Relaxed point defects in BaSrO2 (R-3m)

Each is one defect in a periodic cell, named by the atoms that it adds and removes. Nearby atoms may have rearranged, and its site needn't be the most stable one. Unless it was free, the lattice is the bulk crystal's, which may come from another functional.

One O vacancy (Ba12O23Sr12), loosely relaxed in r2SCAN:
47
Lattice="-7.5508 2.1797 -6.2068 -1.8877 -7.629 -6.2068 -9.4385 1.0899 6.2068" pbc="T T T"
Ba -9.44 -5.449 -12.379
Sr -9.437 -3.18 -9.359
O -5.648 -5.462 -7.864
O -11.327 -2.173 -7.875
O -7.559 -2.165 -7.861
Ba -15.101 -4.359 -6.221
Ba -9.434 -1.082 -6.231
Ba -11.338 -4.308 -6.126
Ba -7.523 -4.335 -6.099
O -3.789 -6.533 -4.564
O -16.989 -3.267 -4.575
O -13.243 -3.285 -4.559
O -5.634 -3.256 -4.584
O -11.341 -0.007 -4.553
O -7.549 -0.012 -4.561
O -7.557 -6.536 -4.548
O -9.44 -3.267 -4.548
Sr -9.518 1.047 -3.153
Sr -5.589 1.047 -3.154
Sr -13.205 -5.452 -3.099
Sr -5.639 -5.467 -3.094
Sr -9.437 -5.448 -3.074
Sr -15.138 -2.202 -3.093
Sr -11.335 -2.176 -3.098
Sr -3.768 -2.176 -3.11
Sr -7.553 -2.148 -3.093
Sr -13.217 1.081 -3.098
O -11.325 -4.362 -1.672
O -7.538 -4.352 -1.662
O -13.217 -1.092 -1.682
O -9.455 -1.122 -1.681
O -5.659 -1.1 -1.672
O -1.899 -1.092 -1.674
O -15.107 2.179 -1.672
O -11.364 2.182 -1.683
Ba -13.208 -3.26 -0.024
Ba -9.439 -3.271 -0.014
Ba -5.673 -3.274 -0.018
Ba -15.088 0.004 -0.024
Ba -11.283 0.029 -0.025
Ba -3.778 0.013 -0.024
Ba -7.524 -0.038 0.076
O -11.314 -2.16 1.648
O -7.572 -2.195 1.655
O -13.193 1.091 1.652
O -9.42 1.101 1.669
Sr -9.439 -1.082 3.111

One interstitial Cu atom (Ba13CuO26Sr13), relaxed in r2SCAN with the lattice free:
53
Lattice="-5.6058 -5.497 6.2006 -7.5882 2.3043 -6.2119 1.9601 -7.775 -6.1864" pbc="T T T"
Sr -3.75 -6.582 -9.318
Sr -5.636 -3.192 -9.33
O -7.449 -8.859 -7.864
O -1.861 -5.526 -7.902
O -5.698 -5.414 -7.919
O -7.56 -2.108 -7.858
Ba -1.862 -7.714 -6.289
Ba -5.578 -7.706 -6.242
Ba -9.374 -7.649 -6.216
Ba -7.516 -4.35 -6.219
Ba -3.742 -4.396 -6.25
Ba -5.659 -1.052 -6.222
O -9.343 -9.867 -4.59
O -5.571 -9.913 -4.566
O -7.472 -6.593 -4.581
O -3.702 -6.628 -4.571
O 0.024 -6.482 -4.614
O -5.542 -3.353 -4.602
O -7.584 0.158 -4.574
O -9.335 -3.286 -4.519
O -1.855 -3.282 -4.544
Sr -0.214 -8.321 -3.16
Sr -7.475 -8.81 -3.131
Sr -3.731 -8.844 -3.109
Sr -5.536 -5.644 -3.109
Sr -9.397 -5.509 -3.108
Sr -1.908 -5.361 -3.117
Sr -7.23 -2.684 -3.066
Sr -3.714 -2.161 -3.117
Cu -8.496 -0.463 -3.126
O -3.647 -11.063 -1.659
O -9.404 -7.667 -1.659
O -5.589 -7.723 -1.682
O -3.743 -4.378 -1.656
O -5.653 -1.146 -1.695
O -1.873 -1.092 -1.66
O -1.903 -7.652 -1.625
O -7.468 -4.523 -1.612
O -11.296 -4.331 -1.648
Ba -3.647 -13.233 -0.041
Ba -5.572 -9.896 -0.03
Ba -7.478 -6.607 0.004
Ba -3.702 -6.609 0.023
Ba -9.403 -3.269 0.015
Ba -1.866 -3.299 0.016
Ba -5.583 -3.291 0.063
O -3.647 -8.835 1.633
O -9.403 -5.439 1.633
O -5.584 -5.479 1.676
O -3.752 -2.084 1.655
Sr -5.575 -7.692 3.105
Sr -7.505 -4.364 3.08
Sr -3.695 -4.424 3.091

One interstitial He atom (Ba16HeO32Sr16), relaxed in r2SCAN with the lattice free:
65
Lattice="-7.5617 -4.3658 -6.2188 0 -8.7315 6.2188 -7.5617 4.3658 6.2188" pbc="T T T"
O -7.552 -6.515 -4.555
O -9.428 -3.265 -4.555
O -5.654 -3.253 -4.571
Sr -7.548 -8.712 -3.1
Sr -9.377 -5.402 -3.125
O -7.555 -4.351 -1.677
O -9.364 -7.664 -1.616
O -11.329 -4.261 -1.616
Ba -9.436 -9.805 -0.003
Ba -7.546 -6.531 -0.003
Ba -13.219 -3.253 -0.003
Ba -9.438 -3.253 -0.003
Ba -5.659 -3.256 -0.001
Ba -11.329 -6.529 0.1
O -3.767 -2.164 1.517
O -3.767 -8.716 1.648
O -9.442 1.113 1.648
O -11.329 -8.699 1.655
O -7.548 -8.712 1.651
O -13.208 -5.445 1.655
O -9.45 -5.445 1.655
O -5.644 -5.442 1.664
O -1.891 -5.442 1.664
O -11.329 -2.164 1.651
O -7.544 -2.15 1.664
O -5.668 1.1 1.664
Sr -11.329 -10.895 3.119
Sr -7.542 -10.889 3.106
Sr -3.767 -10.895 3.112
Sr -13.228 -7.626 3.123
Sr -9.43 -7.626 3.123
Sr -5.66 -7.629 3.106
Sr -3.767 -4.418 3.093
Sr -11.329 -4.337 3.123
Sr -7.548 -4.347 3.119
Sr -13.211 -1.07 3.106
Sr -9.447 -1.07 3.106
Sr -5.719 -1.037 3.093
He -3.767 -2.164 3.84
O -3.767 -6.521 4.542
O -7.541 0.015 4.542
O -9.432 -9.797 4.568
O -5.661 -9.802 4.561
O -11.329 -6.529 4.57
O -7.551 -6.538 4.568
O -13.21 -3.253 4.568
O -9.448 -3.253 4.568
O -5.732 -3.298 4.603
O -11.329 0.015 4.561
Ba -15.108 -8.711 6.212
Ba -11.329 -8.713 6.22
Ba -7.55 -8.711 6.212
Ba -3.767 -8.711 6.218
Ba -13.219 -5.438 6.22
Ba -9.438 -5.438 6.22
Ba -5.66 -5.439 6.216
Ba -11.329 -2.165 6.212
Ba -7.55 -2.165 6.216
Ba -9.437 1.11 6.218
O -7.548 -4.346 7.87
Sr -7.554 -6.523 9.325
Sr -9.436 -3.264 9.325
O -9.435 -5.436 10.78
O -5.664 -5.431 10.787
O -7.545 -2.173 10.787

One interstitial Al atom (AlBa16O32Sr16), relaxed in r2SCAN with the lattice free:
65
Lattice="-7.564 -4.3671 -6.2422 0 -8.7341 6.2422 -7.564 4.3671 6.2422" pbc="T T T"
O -5.721 -3.294 -4.564
Sr -7.528 -2.167 -3.088
Sr -9.052 -5.693 -2.97
O -7.481 -4.36 -1.632
Ba -11.344 -6.554 0.01
Ba -13.235 -3.278 0.01
Ba -9.452 -3.278 0.01
Ba -5.673 -3.28 -0.014
Ba -7.504 -6.586 0.065
O -13.233 -5.46 1.642
O -9.455 -5.46 1.642
O -11.344 -2.188 1.642
O -7.601 -8.772 1.678
O -11.344 -8.652 1.655
O -3.78 -8.737 1.69
O -5.66 -5.409 1.678
O -1.9 -5.409 1.678
O -15.053 -2.228 1.655
O -7.635 -2.228 1.655
O -9.402 1.073 1.678
O -3.78 -1.697 1.862
O -5.248 0.845 1.862
O -2.312 0.845 1.862
Al -3.78 -0.003 2.429
Sr -5.705 -7.625 3.04
Sr -13.263 -7.568 3.128
Sr -9.424 -7.568 3.128
Sr -15.073 -4.433 3.128
Sr -11.344 -4.37 3.125
Sr -7.615 -4.433 3.128
Sr -13.154 -1.108 3.128
Sr -9.534 -1.108 3.128
Sr -3.78 -4.408 3.154
Sr -7.595 2.2 3.154
Sr -11.344 -10.458 3.272
Sr -6.071 -1.325 3.272
O -3.78 -0.003 4.208
O -5.707 -9.849 4.497
O -3.78 -6.511 4.497
O -9.404 -9.763 4.61
O -11.344 -6.556 4.557
O -7.533 -6.57 4.575
O -5.703 -3.352 4.61
O -1.857 -3.352 4.61
O -13.237 -3.277 4.557
O -9.451 -3.277 4.557
O -11.344 0.031 4.575
O -7.642 0.007 4.61
Ba -3.78 -8.737 5.742
Ba -7.565 -8.737 6.228
Ba -13.228 -5.458 6.237
Ba -9.459 -5.458 6.237
Ba -5.672 -5.459 6.228
Ba -1.888 -5.459 6.228
Ba -11.344 -2.194 6.237
Ba -9.451 1.087 6.228
Ba -11.344 -8.67 6.307
Ba -7.62 -2.219 6.307
O -7.522 -4.405 7.92
Sr -11.344 -6.593 9.282
Sr -9.419 -3.258 9.282
O -9.416 -5.482 10.739
O -7.591 -2.203 10.817
O -5.719 -5.396 10.852
Ba -7.559 -4.37 12.471

One interstitial N atom (Ba16NO32Sr16, net moment 1 μB), relaxed in r2SCAN with the lattice free:
65
Lattice="-7.6555 -4.4211 -6.2891 -0.0039 -8.7243 6.211 -7.5367 4.3481 6.1958" pbc="T T T"
O -7.621 -6.613 -4.625
O -9.525 -3.333 -4.622
O -5.732 -3.316 -4.624
Sr -9.513 -5.521 -3.169
Sr -7.617 -2.251 -3.15
Sr -3.815 -2.207 -3.124
O -7.514 -4.413 -1.725
N -10.953 -4.387 -1.261
Ba -9.504 -9.896 -0.098
Ba -7.653 -6.57 -0.074
Ba -13.276 -3.366 -0.109
Ba -5.659 -3.339 -0.076
Ba -15.177 -0.092 -0.078
Ba -5.736 -9.858 -0.039
Ba -11.421 -6.695 0.004
Ba -3.835 -6.583 -0.017
Ba -11.383 -0.076 -0.045
Ba -3.795 -0.029 0.038
Ba -9.309 -3.232 0.142
O -11.406 -8.785 1.587
O -7.619 -8.77 1.593
O -3.819 -8.759 1.635
O -13.309 -5.541 1.567
O -5.725 -5.503 1.625
O -1.911 -5.484 1.642
O -3.795 -2.262 1.592
O -11.372 -2.212 1.632
O -9.48 1.041 1.616
O -9.483 -5.527 1.652
O -7.589 -2.229 1.678
Sr -11.387 -10.852 2.993
Sr -15.177 -4.438 3.018
Sr -11.388 -4.419 3.04
Sr -13.267 -1.165 3.033
Sr -5.867 -1.239 2.977
Sr -13.325 -7.695 3.051
Sr -9.484 -7.679 3.063
Sr -5.697 -7.681 3.07
Sr -1.915 -7.662 3.108
Sr -7.587 -4.457 3.111
Sr -3.786 -4.381 3.089
Sr -9.516 -1.11 3.112
Sr -7.55 2.137 3.078
O -4.159 -0.029 4.012
O -9.517 -9.857 4.481
O -5.711 -9.852 4.541
O -11.39 -6.603 4.51
O -7.583 -6.589 4.542
O -13.277 -3.343 4.506
O -9.483 -3.33 4.541
O -5.683 -3.292 4.541
O -7.596 -0.055 4.532
O -11.341 -0.04 4.535
O -3.786 -6.569 4.563
O -1.884 -3.301 4.551
Ba -7.598 -8.732 6.139
Ba -9.493 -5.496 6.19
Ba -5.683 -5.483 6.186
Ba -7.573 -2.216 6.2
Ba -9.418 1.063 6.2
O -5.751 -7.638 7.749
O -7.561 -4.393 7.85
O -9.443 -5.483 10.753
O -5.631 -5.472 10.764
O -7.525 -2.206 10.775
